Relaxed structures from a DFT study of these cases:
- Mo(CO)6 adsorbed on a full inhibitor layer of 1,2,4-triazole (bound by triazole + OH* → C2H2N3* + H2O; 3.4 per nm²) on amorphous SiO2 with 4.1 OH per nm²
- the reaction [C2H2N3]* + Mo(CO)6 → [C2H2N3]Mo(CO)5* + CO at a full inhibitor layer of 1,2,4-triazole (bound by triazole + OH* → C2H2N3* + H2O; 3.4 per nm²) on amorphous SiO2 with 4.1 OH per nm²
- the reaction Mo(CO)6 → Mo(CO)5* + CO at a full inhibitor layer of 1,2,4-triazole (bound by triazole + OH* → C2H2N3* + H2O; 3.4 per nm²) on amorphous SiO2 with 4.1 OH per nm²
- Mo(CO)6 adsorbed on a full inhibitor layer of 1,2,4-triazole (bound by triazole + OH* → C2H2N3* + H2O; 3.4 per nm²), less one molecule per cell, on amorphous SiO2 with 4.1 OH per nm²
- the reaction [C2H2N3]* + Mo(CO)6 → [C2H2N3]Mo(CO)5* + CO at a full inhibitor layer of 1,2,4-triazole (bound by triazole + OH* → C2H2N3* + H2O; 3.4 per nm²), less one molecule per cell, on amorphous SiO2 with 4.1 OH per nm²
- the reaction Mo(CO)6 → Mo(CO)5* + CO at a full inhibitor layer of 1,2,4-triazole (bound by triazole + OH* → C2H2N3* + H2O; 3.4 per nm²), less one molecule per cell, on amorphous SiO2 with 4.1 OH per nm²

They can include metastable forms and reference structures, such as a clean host or a free molecule. Learned potentials proposed many of the starting structures, and made any amorphous part.

A slab (C14H16MoN12O62Si29), relaxed in r2SCAN+rVV10 with the first 34 atoms held:
134
Lattice="12.0481 0 0 -0.1842 12.0409 0 0 0 30" pbc="T T F"
H 6.495 8.504 6
H 1.397 2.37 6.221
H 5.891 4.253 6.189
H 11.44 11.547 6.236
O 0.269 11.591 6.618
O 0.771 2.226 6.933
O 8.161 3.645 7.092
H 10.633 4.226 7.212
Si 6.606 3.958 7.436
Si 6.571 8.685 7.449
Si 0.771 0.764 7.654
O 7.192 10.182 7.744
H 2.94 4.14 7.884
Si 9.444 3.98 8.027
O 5.941 2.668 8.148
O 7.549 7.546 8.092
O 5.076 8.57 8.086
O 2.237 0.405 8.21
O 6.488 5.182 8.481
O 9.145 0.083 8.704
O 11.695 0.874 8.784
O 9.067 5.368 8.81
O 3.884 10.753 8.875
O 9.703 2.679 8.951
Si 7.654 6.183 8.968
Si 7.948 10.878 9.001
Si 3.326 0.06 9.346
Si 10.2 1.178 9.301
Si 4.285 9.267 9.312
O 8.806 9.659 9.647
O 2.968 8.441 9.835
O 6.863 11.426 10.101
O 5.329 9.28 10.562
O 2.308 11.819 10.685
Si 3.01 4.291 9.331
O 3.022 5.886 9.479
O 4.476 1.158 9.66
Si 5.361 2.511 9.662
O 4.377 3.737 9.992
O 1.791 3.587 10.136
O 7.301 6.451 10.519
Si 2.854 7.027 10.575
O 6.534 2.614 10.792
O 10.326 1.097 10.901
Si 9.191 9.443 11.208
O 1.402 6.827 11.267
O 10.69 9.951 11.422
O 11.716 3.286 11.541
O 4.121 7.048 11.602
Si 1.283 3.322 11.656
O 9.005 7.936 11.74
Si 7.117 11.471 11.718
O 9.036 3.158 11.797
Si 10.458 2.355 11.928
Si 4.98 8.402 11.93
Si 7.597 2.434 11.998
Si 7.667 7.044 11.971
Si 1.961 0.305 12.109
O 7.937 0.856 12.08
O 8.173 10.332 12.093
O 1.944 1.935 12.209
O 0.272 11.834 12.234
O 6.415 7.947 12.521
O 1.7 4.598 12.598
Si 1.15 6.125 12.707
Si 11.429 10.593 12.703
O 5.911 11.293 12.804
O 4.024 9.278 12.903
O 7.98 5.881 13.029
O 11.655 6.15 13.24
O 0.314 9.38 13.227
O 2.674 11.606 13.232
O 10.787 1.764 13.384
O 7.043 2.782 13.492
O 1.878 7.157 13.747
O 10.32 11.198 13.727
Si 3.302 10.299 13.942
Si 1.115 8.499 14.315
Si 10.285 0.619 14.394
Si 5.859 11.362 14.441
Si 8.5 5.621 14.547
O 9.229 4.172 14.573
C 4.574 6.013 14.645
O 4.268 4.93 14.716
O 8.823 1.121 14.841
Si 7.431 1.921 14.823
Si 11.246 6.549 14.765
O 9.671 6.734 14.892
O 2.269 9.468 14.883
O 4.43 10.853 14.944
O 6.274 0.804 14.981
N 6.914 10.207 15.24
N 0.177 4.041 15.349
O -0.037 7.893 15.3
H 9.381 3.847 15.487
H 5.552 8.56 15.492
O 7.338 5.755 15.643
N 8.215 10.409 15.625
C 6.532 8.978 15.663
N 0.266 11.971 15.683
N 11.283 0.561 15.825
N 11.938 5.302 15.814
H 7.339 6.628 16.112
C 8.523 9.293 16.242
H 1.315 2.527 16.255
N 7.351 2.821 16.317
C 0.904 3.523 16.308
N 7.515 8.377 16.293
H 9.5 9.13 16.67
H 5.275 2.944 16.793
C 0.761 12.016 16.906
N 8.494 3.195 16.988
C 0.468 5.46 17.022
C 11.144 0.931 17.12
C 6.291 3.142 17.094
H 1.729 11.599 17.141
N 1.112 4.36 17.368
H 10.268 1.452 17.479
H 0.42 6.369 17.599
N 0.151 0.582 17.826
O 4.537 6.048 17.77
O 3.686 1.354 18.055
C 8.021 3.709 18.108
N 6.672 3.694 18.223
C 3.824 5.29 18.257
C 3.231 2.347 18.42
H 8.677 4.101 18.87
Mo 2.466 4.073 19.174
C 1.727 5.737 20.096
C 1.02 2.99 20.155
O 0.216 2.435 20.747
C 3.715 3.843 20.697
O 1.333 6.66 20.651
O 4.447 3.709 21.572

A slab (C13H16MoN12O61Si29), relaxed in r2SCAN+rVV10 with the first 34 atoms held:
132
Lattice="12.0481 0 0 -0.1842 12.0409 0 0 0 30" pbc="T T F"
H 6.495 8.504 6
H 1.397 2.37 6.221
H 5.891 4.253 6.189
H 11.44 11.547 6.236
O 0.269 11.591 6.618
O 0.771 2.226 6.933
O 8.161 3.645 7.092
H 10.633 4.226 7.212
Si 6.606 3.958 7.436
Si 6.571 8.685 7.449
Si 0.771 0.764 7.654
O 7.192 10.182 7.744
H 2.94 4.14 7.884
Si 9.444 3.98 8.027
O 5.941 2.668 8.148
O 7.549 7.546 8.092
O 5.076 8.57 8.086
O 2.237 0.405 8.21
O 6.488 5.182 8.481
O 9.145 0.083 8.704
O 11.695 0.874 8.784
O 9.067 5.368 8.81
O 3.884 10.753 8.875
O 9.703 2.679 8.951
Si 7.654 6.183 8.968
Si 7.948 10.878 9.001
Si 3.326 0.06 9.346
Si 10.2 1.178 9.301
Si 4.285 9.267 9.312
O 8.806 9.659 9.647
O 2.968 8.441 9.835
O 6.863 11.426 10.101
O 5.329 9.28 10.562
O 2.308 11.819 10.685
Si 3.009 4.291 9.331
O 3.019 5.885 9.482
O 4.476 1.157 9.66
Si 5.361 2.511 9.662
O 4.376 3.736 9.992
O 1.791 3.585 10.136
O 7.295 6.455 10.516
Si 2.854 7.027 10.578
O 6.534 2.614 10.791
O 10.325 1.097 10.901
Si 9.191 9.442 11.208
O 1.404 6.827 11.274
O 10.69 9.947 11.424
O 11.716 3.284 11.543
O 4.121 7.05 11.603
Si 1.283 3.321 11.657
O 9.001 7.936 11.739
Si 7.117 11.47 11.718
O 9.036 3.157 11.798
Si 10.457 2.354 11.929
Si 4.98 8.403 11.929
Si 7.596 2.434 11.999
Si 7.664 7.042 11.97
Si 1.96 0.304 12.108
O 7.935 0.855 12.083
O 8.173 10.331 12.093
O 1.943 1.933 12.211
O 0.271 11.83 12.233
O 6.411 7.941 12.529
O 1.702 4.596 12.599
Si 1.155 6.123 12.714
Si 11.429 10.589 12.704
O 5.911 11.288 12.805
O 4.025 9.274 12.909
O 7.984 5.873 13.017
O 11.658 6.147 13.242
O 0.313 9.377 13.231
O 2.673 11.603 13.232
O 10.783 1.763 13.385
O 7.041 2.781 13.492
O 10.322 11.198 13.727
O 1.882 7.155 13.755
Si 3.298 10.297 13.944
Si 1.112 8.494 14.32
Si 10.281 0.618 14.395
Si 5.854 11.36 14.441
Si 8.483 5.626 14.543
O 9.209 4.174 14.591
O 8.821 1.123 14.847
Si 7.428 1.922 14.824
Si 11.235 6.546 14.763
O 9.659 6.737 14.885
O 2.265 9.466 14.885
O 4.425 10.854 14.946
O 6.27 0.803 14.976
N 0.175 4.044 15.336
O -0.044 7.888 15.301
N 6.903 10.208 15.252
H 9.348 3.859 15.511
O 7.305 5.774 15.618
H 5.518 8.605 15.62
N 8.222 10.393 15.576
C 6.516 8.999 15.727
N 0.259 11.968 15.697
N 11.276 0.56 15.829
N 11.907 5.292 15.815
H 7.317 6.628 16.113
H 1.307 2.527 16.246
C 8.535 9.288 16.21
N 7.333 2.816 16.321
C 0.882 3.517 16.305
N 7.513 8.395 16.331
H 9.526 9.118 16.6
H 5.253 2.894 16.791
C 0.747 12.018 16.922
N 8.465 3.21 16.997
C 0.401 5.434 17.041
C 11.131 0.937 17.122
C 6.264 3.116 17.094
H 1.713 11.6 17.164
N 1.051 4.337 17.385
H 10.254 1.461 17.475
O 4.43 5.964 17.573
H 0.326 6.333 17.632
N 0.133 0.59 17.835
O 3.662 1.329 18.131
C 7.978 3.716 18.116
N 6.629 3.675 18.224
C 3.751 5.244 18.155
C 3.191 2.327 18.461
H 8.623 4.119 18.881
Mo 2.427 4.07 19.174
C 1.737 5.759 20.089
C 0.973 3.017 20.175
C 3.707 3.867 20.677
O 1.383 6.694 20.652
O 0.152 2.472 20.754
O 4.452 3.751 21.543
